Relaxed crystal structures

KScIr5Ge2 (P4/mmm), relaxed in r2SCAN:
{"group": "P4/mmm", "cell": {"a": 3.965, "c": 10.682}, "sites": [["Sc", "1a", 0, 0, 0], ["Ir", "1c", 0.5, 0.5, 0], ["Ir", "4i", 0, 0.5, 0.1796], ["Ge", "2g", 0, 0, 0.3159], ["K", "1d", 0.5, 0.5, 0.5]]}

CsScIr5Ge2 (P4/mmm), relaxed in r2SCAN:
{"group": "P4/mmm", "cell": {"a": 3.966, "c": 11.622}, "sites": [["Sc", "1a", 0, 0, 0], ["Ir", "1c", 0.5, 0.5, 0], ["Ir", "4i", 0, 0.5, 0.1651], ["Ge", "2g", 0, 0, 0.2904], ["Cs", "1d", 0.5, 0.5, 0.5]]}

Sc2Ir3Bi (P4/nmm), relaxed in r2SCAN:
{"group": "P4/nmm", "origin": 2, "cell": {"a": 4.416, "c": 12.044}, "sites": [["Ir", "2a", 0.75, 0.25, 0], ["Ir", "4f", 0.75, 0.25, 0.2721], ["Sc", "2c", 0.25, 0.25, 0.1349], ["Sc", "2c", 0.25, 0.25, 0.8565], ["Bi", "2c", 0.25, 0.25, 0.4108]]}

Sc2Pt3Bi (P4/mmm), relaxed in r2SCAN:
{"group": "P4/mmm", "cell": {"a": 3.424, "c": 9.777}, "sites": [["Sc", "2g", 0, 0, 0.1625], ["Pt", "1c", 0.5, 0.5, 0], ["Pt", "2h", 0.5, 0.5, 0.2909], ["Bi", "1b", 0, 0, 0.5]]}

CsScReIr4As2 (P4/mmm), relaxed in r2SCAN:
{"group": "P4/mmm", "cell": {"a": 4.037, "c": 11.173}, "sites": [["Sc", "1a", 0, 0, 0], ["Re", "1c", 0.5, 0.5, 0], ["Ir", "4i", 0, 0.5, 0.1672], ["As", "2g", 0, 0, 0.2921], ["Cs", "1d", 0.5, 0.5, 0.5]]}

CsScReIr4Ge2 (P4/mmm), relaxed in r2SCAN:
{"group": "P4/mmm", "cell": {"a": 4.063, "c": 11.288}, "sites": [["Sc", "1a", 0, 0, 0], ["Re", "1c", 0.5, 0.5, 0], ["Ir", "4i", 0, 0.5, 0.161], ["Ge", "2g", 0, 0, 0.2872], ["Cs", "1d", 0.5, 0.5, 0.5]]}

CsScIr5Si2 (P4/mmm), relaxed in r2SCAN:
{"group": "P4/mmm", "cell": {"a": 3.968, "c": 11.417}, "sites": [["Sc", "1a", 0, 0, 0], ["Ir", "1c", 0.5, 0.5, 0], ["Ir", "4i", 0, 0.5, 0.1698], ["Si", "2g", 0, 0, 0.2809], ["Cs", "1d", 0.5, 0.5, 0.5]]}

CsNaSc2Ir10Ge4 (P4/mmm), relaxed in r2SCAN:
{"group": "P4/mmm", "cell": {"a": 3.976, "c": 21.042}, "sites": [["Na", "1c", 0.5, 0.5, 0], ["Ge", "2g", 0, 0, 0.0652], ["Ir", "4i", 0, 0.5, 0.1334], ["Sc", "2g", 0, 0, 0.2244], ["Ir", "2h", 0.5, 0.5, 0.2246], ["Ir", "4i", 0, 0.5, 0.3154], ["Ge", "2g", 0, 0, 0.3844], ["Cs", "1d", 0.5, 0.5, 0.5]]}

CsSc4Ir12Zn2Ge2 (I4/mmm), relaxed in r2SCAN:
{"group": "I4/mmm", "cell": {"a": 4.014, "c": 45.19}, "sites": [["Cs", "2a", 0, 0, 0], ["Ge", "4e", 0, 0, 0.4464], ["Ir", "8g", 0, 0.5, 0.0851], ["Ir", "4e", 0, 0, 0.127], ["Sc", "4e", 0, 0, 0.3722], ["Ir", "8g", 0, 0.5, 0.1686], ["Zn", "4e", 0, 0, 0.21], ["Sc", "4e", 0, 0, 0.2904], ["Ir", "4d", 0, 0.5, 0.25]]}

CsSc4Ir12Be2Ge2 (I4/mmm), relaxed in r2SCAN:
{"group": "I4/mmm", "cell": {"a": 4.02, "c": 43.997}, "sites": [["Cs", "2a", 0, 0, 0], ["Ge", "4e", 0, 0, 0.4451], ["Ir", "8g", 0, 0.5, 0.0872], ["Ir", "4e", 0, 0, 0.1301], ["Sc", "4e", 0, 0, 0.3687], ["Ir", "8g", 0, 0.5, 0.1732], ["Be", "4e", 0, 0, 0.2154], ["Sc", "4e", 0, 0, 0.2885], ["Ir", "4d", 0, 0.5, 0.25]]}

CsSc4Ir12Zn2Sn2 (I4/mmm), relaxed in r2SCAN:
{"group": "I4/mmm", "cell": {"a": 4.012, "c": 47.434}, "sites": [["Cs", "2a", 0, 0, 0], ["Sn", "4e", 0, 0, 0.4439], ["Ir", "8g", 0, 0.5, 0.0932], ["Ir", "4e", 0, 0, 0.132], ["Sc", "4e", 0, 0, 0.3663], ["Ir", "8g", 0, 0.5, 0.1723], ["Zn", "4e", 0, 0, 0.2117], ["Sc", "4e", 0, 0, 0.2886], ["Ir", "4d", 0, 0.5, 0.25]]}

CsSc4Ir12Zn2Sn2 (P4/mmm), relaxed in r2SCAN:
{"group": "P4/mmm", "cell": {"a": 3.977, "c": 24.046}, "sites": [["Cs", "1a", 0, 0, 0], ["Sn", "2h", 0.5, 0.5, 0.1118], ["Ir", "4i", 0, 0.5, 0.1861], ["Ir", "2g", 0, 0, 0.263], ["Sc", "2h", 0.5, 0.5, 0.2677], ["Ir", "4i", 0, 0.5, 0.3442], ["Zn", "2g", 0, 0, 0.4231], ["Sc", "2h", 0.5, 0.5, 0.4228], ["Ir", "2e", 0, 0.5, 0.5]]}

CsSc4Ir12Zn2Sn2 (Cmmm), relaxed in r2SCAN:
{"group": "Cmmm", "cell": {"a": 4, "b": 48.18, "c": 3.983}, "sites": [["Cs", "2d", 0, 0, 0.5], ["Sn", "4i", 0, 0.0685, 0], ["Zn", "4j", 0, 0.4265, 0.5], ["Ir", "4j", 0, 0.1084, 0.5], ["Ir", "4i", 0, 0.3914, 0], ["Sc", "4i", 0, 0.1493, 0], ["Ir", "4j", 0, 0.3531, 0.5], ["Ir", "4j", 0, 0.1876, 0.5], ["Ir", "4i", 0, 0.3124, 0], ["Sc", "4i", 0, 0.2255, 0], ["Ir", "4j", 0, 0.2712, 0.5]]}
